Relaxed structures from a DFT study of the Ga vacancy at the As core of the 30° Shockley partial in GaAs (F-43m)

They can include metastable forms and reference structures, such as a clean host or a free molecule. Learned potentials proposed many of the starting structures, and made any amorphous part.

The defect in the dipole's cell (As288Ga287, charge +1), relaxed in r2SCAN:
575
Lattice="21.4436 -19.6645 0.9696 20.3312 19.6645 -0.8532 0 0 16.0337" pbc="T T T"
As 12.499 9.411 -0.366
Ga 28.728 10.23 -0.275
As 17.197 6.137 -0.192
As 24.154 6.127 -0.151
Ga 19.521 6.947 -0.154
Ga 26.461 6.94 -0.201
As 19.496 9.401 -0.162
As 26.431 9.397 -0.201
Ga 14.834 10.218 -0.236
Ga 21.814 10.217 -0.153
As 14.861 12.678 -0.204
Ga 24.221 3.673 -0.101
As 21.822 12.675 -0.112
Ga 17.193 13.49 -0.127
Ga 24.133 13.497 -0.139
As 17.258 15.945 -0.037
As 24.173 15.96 -0.047
Ga 19.587 16.78 -0.007
Ga 26.865 -2.857 0.231
Ga 13.025 -2.914 0.276
As 31.647 -3.585 0.394
Ga 10.735 -6.266 0.499
Ga 31.627 -6.066 0.493
As 10.752 -3.819 0.464
As 8.402 -6.99 0.611
Ga 6.143 -2.861 0.732
Ga 34.003 -2.806 0.865
As 6.293 -0.373 0.976
Ga 3.99 0.456 1.041
As 41.226 -0.421 1.11
Ga 38.934 0.415 1.167
As 4.21 2.899 1.214
Ga 6.561 3.662 1.243
As 34.167 -0.365 1.286
As 6.644 6.121 1.381
Ga 34.489 3.748 1.511
As 34.527 6.191 1.541
Ga 8.983 6.923 1.542
As 11.344 2.783 1.631
Ga 11.33 10.251 1.612
As 32.19 2.997 1.678
As 13.668 6.103 1.706
Ga 29.909 6.995 1.678
As 29.894 9.438 1.704
Ga 11.818 0.399 1.837
Ga 13.721 3.638 1.775
As 27.623 6.136 1.794
Ga 16.007 6.929 1.797
As 15.996 9.39 1.782
As 22.964 9.393 1.848
Ga 18.324 10.207 1.839
Ga 25.275 10.199 1.814
As 18.432 2.859 1.895
As 25.383 2.856 1.907
Ga 20.748 3.673 1.912
Ga 27.681 3.678 1.851
As 20.681 6.126 1.858
Ga 22.995 6.938 1.854
As 18.342 12.666 1.88
As 25.26 12.658 1.853
Ga 20.662 13.487 1.902
As 23.221 -0.419 2.038
As 30.046 -0.407 1.954
Ga 25.522 0.403 2.003
As 20.713 15.944 1.99
Ga 23.025 16.779 1.977
As 16.28 -0.419 2.084
Ga 18.581 0.412 2.053
As 18.729 -16.786 2.215
Ga 21.038 -15.952 2.18
As 21.048 -3.684 2.178
Ga 16.429 -2.87 2.2
Ga 23.361 -2.87 2.183
As 21.105 -13.498 2.254
Ga 16.498 -12.669 2.316
Ga 23.421 -12.675 2.259
As 16.505 -10.219 2.336
As 23.45 -10.222 2.287
Ga 18.813 -9.404 2.29
Ga 25.777 -9.414 2.33
As 18.794 -6.952 2.267
As 25.772 -6.958 2.301
Ga 14.172 -6.169 2.349
Ga 21.106 -6.136 2.251
As 14.137 -3.715 2.289
As 28.056 -3.678 2.28
Ga 30.377 -2.82 2.319
Ga 28.097 -6.134 2.373
Ga 32.173 0.656 2.38
As 30.451 -10.265 2.478
Ga 11.88 -9.447 2.472
As 11.872 -6.998 2.506
As 32.797 -6.937 2.534
Ga 9.576 -3.373 2.516
Ga 7.237 -6.231 2.638
As 7.226 -3.745 2.71
Ga 35.138 -6.15 2.758
As 35.194 -3.692 2.847
Ga 37.549 -2.888 2.944
As 2.822 -0.419 2.991
As 7.713 0.244 2.999
Ga 0.536 0.429 3.041
As 37.794 -0.435 3.155
Ga 35.51 0.367 3.251
As 7.726 2.769 3.281
As 35.616 2.857 3.466
Ga 10.142 3.53 3.616
As 10.144 6.03 3.577
Ga 33.38 6.987 3.567
As 12.488 9.387 3.642
Ga 31.084 3.847 3.693
As 31.051 6.263 3.686
Ga 12.481 6.908 3.689
Ga 28.736 10.21 3.732
As 14.907 2.842 3.823
As 28.842 2.862 3.843
As 17.183 6.118 3.818
Ga 26.465 6.943 3.805
As 19.489 9.39 3.845
As 26.431 9.396 3.808
Ga 14.823 10.211 3.773
As 14.847 12.675 3.806
As 21.917 2.854 3.926
Ga 17.247 3.663 3.878
Ga 24.221 3.67 3.906
As 24.159 6.124 3.855
Ga 19.51 6.934 3.854
Ga 21.808 10.208 3.857
As 21.816 12.667 3.895
Ga 17.18 13.485 3.886
Ga 24.128 13.487 3.878
As 19.768 -0.418 4.046
Ga 15 0.396 4.018
Ga 22.064 0.404 4.032
Ga 28.915 0.38 3.978
As 17.235 15.943 3.982
As 24.171 15.952 3.953
Ga 19.561 16.778 4.008
As 12.612 -0.463 4.069
As 26.629 -0.422 4.051
As 22.176 -16.776 4.181
Ga 17.576 -15.962 4.237
Ga 24.495 -15.929 4.19
As 17.585 -3.691 4.206
As 24.535 -3.692 4.212
Ga 19.887 -2.869 4.173
Ga 26.853 -2.866 4.248
As 17.639 -13.504 4.303
As 24.577 -13.483 4.27
Ga 19.947 -12.681 4.267
Ga 26.913 -12.686 4.33
As 19.967 -10.225 4.292
As 26.953 -10.226 4.348
Ga 22.282 -9.407 4.288
As 15.337 -6.968 4.339
As 22.269 -6.954 4.265
Ga 17.641 -6.143 4.274
Ga 24.59 -6.145 4.289
Ga 12.966 -2.894 4.272
As 13.052 -10.24 4.445
Ga 15.354 -9.417 4.353
As 29.302 -6.935 4.403
As 31.663 -3.583 4.399
Ga 29.287 -9.408 4.453
Ga 10.691 -6.208 4.523
Ga 31.633 -6.066 4.498
As 8.386 -7.001 4.629
As 10.681 -3.711 4.596
Ga 6.15 -2.892 4.771
Ga 34.043 -2.844 4.858
As 6.284 -0.396 4.901
Ga 32.257 0.651 4.864
Ga 3.968 0.464 4.979
As 41.156 -0.422 5.143
Ga 38.865 0.416 5.213
As 4.206 2.9 5.223
As 34.381 -0.43 5.282
Ga 6.556 3.668 5.307
As 6.641 6.129 5.362
Ga 34.51 3.753 5.49
Ga 8.985 6.919 5.546
As 32.228 2.976 5.643
As 34.535 6.194 5.552
Ga 11.329 10.251 5.618
As 11.378 2.776 5.699
As 13.673 6.109 5.724
Ga 29.903 7.001 5.718
As 29.891 9.44 5.728
Ga 13.722 3.648 5.8
Ga 27.672 3.681 5.829
As 27.617 6.138 5.804
Ga 16.009 6.934 5.807
As 15.997 9.392 5.788
Ga 18.326 10.206 5.847
Ga 25.268 10.192 5.824
As 30.244 -0.35 5.947
As 18.431 2.856 5.9
As 25.376 2.855 5.916
Ga 20.748 3.668 5.917
As 20.679 6.121 5.864
Ga 22.993 6.931 5.858
As 22.959 9.385 5.856
As 25.253 12.644 5.867
As 18.343 12.663 5.884
Ga 20.661 13.485 5.908
As 16.265 -0.423 6.007
Ga 18.572 0.407 6.006
Ga 25.486 0.402 6.042
As 20.712 15.943 5.989
Ga 23.022 16.782 5.98
As 23.196 -0.423 6.063
As 18.712 -16.785 6.228
Ga 21.023 -15.949 6.197
As 21.045 -3.686 6.194
Ga 16.416 -2.872 6.193
Ga 23.356 -2.873 6.195
Ga 11.594 0.369 6.205
As 21.098 -13.495 6.266
Ga 16.504 -12.667 6.323
Ga 23.414 -12.668 6.276
As 23.45 -10.215 6.297
Ga 18.814 -9.404 6.302
Ga 25.778 -9.406 6.34
As 18.793 -6.952 6.283
As 25.78 -6.948 6.309
Ga 14.173 -6.165 6.341
Ga 21.104 -6.138 6.263
As 14.125 -3.71 6.271
As 28.079 -3.659 6.283
Ga 30.405 -2.783 6.317
As 16.507 -10.218 6.35
Ga 28.108 -6.12 6.378
As 30.451 -10.268 6.48
Ga 11.883 -9.464 6.458
As 11.883 -7.023 6.473
As 32.793 -6.937 6.542
Ga 7.221 -6.22 6.655
As 7.21 -3.773 6.749
Ga 9.5 -3.016 6.678
Ga 35.133 -6.149 6.777
As 35.178 -3.69 6.882
Ga 37.528 -2.877 6.967
As 2.844 -0.416 6.967
Ga 0.557 0.426 7.021
Ga 7.346 0.46 7.002
As 9.502 -0.615 7.247
As 37.709 -0.417 7.214
Ga 35.412 0.445 7.342
As 7.755 2.868 7.311
As 35.598 2.904 7.488
Ga 10.155 3.614 7.622
As 10.156 6.088 7.594
Ga 33.374 6.989 7.578
Ga 31.086 3.728 7.68
As 31.07 6.183 7.687
Ga 12.492 6.939 7.7
As 12.497 9.41 7.65
Ga 28.722 10.224 7.742
As 14.947 2.853 7.832
As 28.814 2.886 7.842
As 17.197 6.134 7.826
Ga 26.458 6.935 7.816
As 26.427 9.388 7.817
Ga 14.833 10.217 7.782
As 14.86 12.677 7.812
Ga 29.003 0.441 7.913
As 21.912 2.852 7.935
Ga 17.262 3.684 7.886
Ga 24.219 3.669 7.915
As 24.151 6.122 7.865
Ga 19.518 6.942 7.863
As 19.491 9.395 7.855
Ga 21.807 10.207 7.865
As 21.806 12.663 7.905
Ga 17.191 13.489 7.891
Ga 24.113 13.478 7.885
As 19.714 -0.415 8.049
As 26.703 -0.409 8.028
Ga 15.209 0.414 8.03
Ga 22.021 0.399 8.043
As 17.253 15.944 7.98
As 24.134 15.934 7.965
Ga 19.581 16.78 8.016
As 12.962 -0.461 8.082
As 22.176 -16.778 8.186
Ga 24.494 -15.936 8.21
As 17.565 -3.684 8.212
As 24.545 -3.684 8.218
Ga 19.87 -2.864 8.18
Ga 26.865 -2.857 8.248
Ga 17.575 -15.957 8.255
As 17.637 -13.5 8.316
As 24.579 -13.487 8.276
Ga 19.946 -12.678 8.281
Ga 26.917 -12.695 8.338
As 19.97 -10.223 8.302
Ga 22.285 -9.404 8.299
As 15.319 -6.96 8.349
As 22.275 -6.95 8.274
Ga 17.625 -6.138 8.283
Ga 24.596 -6.138 8.296
Ga 12.992 -2.918 8.289
As 26.954 -10.232 8.353
Ga 15.341 -9.413 8.362
As 29.299 -6.937 8.411
As 31.648 -3.584 8.41
As 13.034 -10.225 8.464
Ga 29.287 -9.411 8.458
Ga 10.73 -6.307 8.509
Ga 31.628 -6.066 8.508
As 10.764 -3.897 8.519
As 8.392 -7.003 8.631
Ga 6.091 -2.896 8.776
Ga 34.005 -2.806 8.882
As 6.132 -0.422 8.916
Ga 3.896 0.457 9.021
As 41.217 -0.422 9.145
Ga 38.929 0.414 9.194
As 4.214 2.897 9.233
As 34.172 -0.364 9.307
Ga 6.574 3.699 9.307
As 6.637 6.153 9.389
Ga 34.489 3.749 9.532
As 34.526 6.192 9.566
Ga 8.983 6.942 9.563
Ga 11.333 10.261 9.628
As 11.431 2.82 9.675
As 32.19 2.997 9.697
As 13.694 6.138 9.727
Ga 29.907 7 9.696
As 29.891 9.443 9.724
As 9.584 -0.611 9.778
Ga 13.749 3.684 9.796
As 27.622 6.138 9.812
Ga 16.024 6.952 9.816
As 16.006 9.407 9.799
Ga 25.274 10.205 9.83
As 18.437 2.861 9.912
As 25.382 2.857 9.924
Ga 20.75 3.674 9.928
Ga 27.679 3.68 9.868
As 20.683 6.127 9.875
Ga 22.996 6.939 9.87
As 22.965 9.392 9.865
Ga 18.332 10.217 9.857
As 18.346 12.673 9.898
As 25.268 12.658 9.867
Ga 20.665 13.491 9.922
As 23.217 -0.419 10.049
As 30.048 -0.406 9.971
Ga 11.777 0.403 10.02
Ga 25.519 0.404 10.017
As 20.715 15.947 10.01
Ga 23.026 16.783 10
As 16.287 -0.414 10.086
Ga 18.582 0.412 10.057
As 18.724 -16.786 10.235
Ga 21.03 -15.951 10.206
As 21.045 -3.682 10.194
Ga 16.417 -2.866 10.215
Ga 23.359 -2.869 10.199
As 21.103 -13.497 10.274
Ga 16.498 -12.669 10.335
Ga 23.42 -12.673 10.286
As 23.45 -10.22 10.306
Ga 18.813 -9.404 10.308
Ga 25.776 -9.412 10.347
As 18.793 -6.951 10.285
As 25.772 -6.956 10.317
Ga 21.105 -6.135 10.268
As 14.126 -3.705 10.305
As 28.056 -3.678 10.295
Ga 30.377 -2.82 10.336
As 16.504 -10.218 10.355
Ga 14.161 -6.158 10.363
Ga 28.098 -6.133 10.388
Ga 9.565 -2.996 10.446
Ga 32.175 0.656 10.398
As 30.452 -10.25 10.492
Ga 11.877 -9.437 10.496
As 11.866 -6.993 10.53
As 32.799 -6.93 10.549
Ga 7.235 -6.19 10.652
As 7.259 -3.745 10.713
Ga 35.142 -6.146 10.776
Ga 7.502 0.418 10.806
As 35.197 -3.689 10.866
Ga 37.554 -2.887 10.966
As 2.842 -0.418 11.031
Ga 0.555 0.426 11.075
As 37.8 -0.435 11.186
Ga 35.514 0.367 11.276
As 7.803 2.836 11.284
As 35.617 2.857 11.486
Ga 10.18 3.609 11.604
As 10.167 6.088 11.592
Ga 33.376 6.997 11.589
Ga 31.083 3.849 11.711
As 31.049 6.266 11.704
Ga 12.499 6.943 11.704
As 12.501 9.415 11.66
Ga 28.737 10.237 11.748
As 14.938 2.865 11.839
As 17.198 6.134 11.835
Ga 26.467 6.953 11.822
As 26.436 9.408 11.824
Ga 14.834 10.228 11.791
As 14.855 12.689 11.825
As 21.919 2.857 11.944
As 28.841 2.863 11.86
Ga 17.263 3.681 11.896
Ga 24.222 3.674 11.923
As 24.162 6.13 11.873
Ga 19.52 6.946 11.872
As 19.498 9.4 11.863
Ga 21.815 10.216 11.873
As 21.826 12.674 11.912
Ga 17.188 13.495 11.906
Ga 24.138 13.496 11.888
Ga 22.067 0.406 12.045
Ga 28.914 0.381 11.994
As 17.247 15.95 12.003
As 24.194 15.955 11.966
Ga 19.575 16.782 12.03
As 12.774 -0.428 12.115
As 19.772 -0.414 12.055
As 26.627 -0.421 12.067
Ga 15.082 0.422 12.056
As 22.182 -16.777 12.199
Ga 24.506 -15.942 12.213
As 17.582 -3.688 12.218
As 24.535 -3.692 12.228
Ga 19.884 -2.865 12.189
Ga 17.576 -15.962 12.258
As 17.64 -13.503 12.322
As 24.583 -13.489 12.29
Ga 19.948 -12.68 12.288
As 19.968 -10.224 12.31
Ga 22.283 -9.405 12.307
As 22.269 -6.952 12.283
Ga 17.636 -6.14 12.29
Ga 24.591 -6.145 12.307
Ga 12.944 -2.877 12.287
Ga 26.852 -2.865 12.264
Ga 26.914 -12.675 12.352
As 26.953 -10.217 12.366
Ga 15.351 -9.411 12.37
As 15.332 -6.963 12.352
As 29.303 -6.928 12.42
As 31.664 -3.581 12.416
As 13.047 -10.228 12.471
Ga 29.288 -9.399 12.469
Ga 10.675 -6.117 12.517
Ga 31.634 -6.062 12.515
As 10.643 -3.641 12.537
As 8.391 -6.975 12.639
Ga 6.175 -2.877 12.763
Ga 34.044 -2.844 12.876
As 6.44 -0.422 12.902
Ga 32.255 0.651 12.882
Ga 4.119 0.427 12.986
As 41.186 -0.42 13.181
Ga 38.887 0.416 13.241
As 4.25 2.884 13.225
As 34.378 -0.43 13.301
Ga 6.594 3.685 13.277
As 6.65 6.143 13.38
Ga 34.509 3.754 13.508
As 34.535 6.196 13.568
Ga 8.988 6.943 13.557
Ga 11.333 10.262 13.636
As 11.401 2.809 13.68
As 32.227 2.977 13.659
As 13.688 6.127 13.737
Ga 29.904 7.01 13.734
As 29.89 9.451 13.742
Ga 13.73 3.667 13.803
Ga 27.672 3.685 13.846
As 27.619 6.144 13.82
Ga 16.018 6.948 13.821
As 16.007 9.404 13.805
Ga 25.279 10.214 13.84
As 18.44 2.863 13.921
As 25.376 2.858 13.934
Ga 20.753 3.677 13.937
As 20.687 6.13 13.883
Ga 23 6.943 13.876
As 22.97 9.398 13.873
Ga 18.334 10.216 13.863
As 18.355 12.672 13.902
As 25.279 12.671 13.88
Ga 20.675 13.495 13.924
As 16.32 -0.418 14.033
As 30.242 -0.35 13.964
Ga 18.609 0.414 14.034
As 20.739 15.953 14.01
Ga 23.058 16.791 13.991
As 23.194 -0.421 14.081
Ga 11.566 0.378 14.103
Ga 25.485 0.403 14.058
As 18.718 -16.785 14.247
Ga 21.031 -15.953 14.213
As 21.044 -3.683 14.209
Ga 16.417 -2.87 14.209
Ga 23.356 -2.871 14.212
As 21.103 -13.498 14.284
Ga 16.504 -12.665 14.34
Ga 23.421 -12.671 14.292
As 23.453 -10.217 14.315
Ga 18.814 -9.402 14.318
As 18.792 -6.95 14.298
As 25.78 -6.949 14.329
Ga 21.103 -6.135 14.28
As 14.124 -3.711 14.277
As 28.078 -3.659 14.301
Ga 30.404 -2.783 14.335
As 16.506 -10.216 14.365
Ga 25.781 -9.408 14.361
Ga 14.17 -6.16 14.356
Ga 28.109 -6.12 14.397
As 30.454 -10.25 14.498
Ga 11.873 -9.426 14.476
As 11.863 -6.974 14.474
As 32.796 -6.929 14.561
Ga 9.539 -2.823 14.628
Ga 7.247 -6.17 14.668
As 7.273 -3.718 14.749
Ga 35.136 -6.144 14.795
As 35.181 -3.686 14.9
Ga 37.531 -2.876 14.984
As 2.95 -0.411 14.991
Ga 0.632 0.421 15.047
Ga 7.571 0.413 14.995
As 37.709 -0.416 15.229
As 7.762 2.861 15.296
As 9.727 -0.528 15.408
Ga 35.412 0.446 15.358
As 35.6 2.904 15.503
Ga 10.128 3.625 15.576
As 10.159 6.096 15.6
Ga 33.372 6.994 15.59
Ga 31.085 3.729 15.696
As 31.07 6.184 15.7
Ga 12.491 6.94 15.707
As 14.943 2.849 15.844
Ga 29.002 0.441 15.929
As 28.814 2.886 15.857
Ga 17.259 3.687 15.903
As 13.008 -0.476 15.991
As 26.701 -0.409 16.045
Ga 15.25 0.414 16.05
As 21.915 2.854 15.955
As 19.725 -0.413 16.081
Ga 22.029 0.401 16.068
As 22.196 -16.781 16.198
Ga 24.516 -15.948 16.198
As 17.568 -3.685 16.227
As 24.545 -3.683 16.235
Ga 19.873 -2.864 16.198
Ga 17.578 -15.957 16.27
As 17.639 -13.499 16.331
As 24.59 -13.496 16.29
Ga 19.948 -12.678 16.295
As 19.971 -10.223 16.317
Ga 22.285 -9.403 16.314
As 22.275 -6.95 16.289
Ga 17.627 -6.139 16.3
Ga 24.596 -6.138 16.314
Ga 26.927 -12.705 16.355
As 26.957 -10.239 16.377
Ga 15.342 -9.413 16.378
As 15.319 -6.961 16.362
As 29.299 -6.937 16.431
As 13.031 -10.218 16.47
Ga 29.287 -9.411 16.479
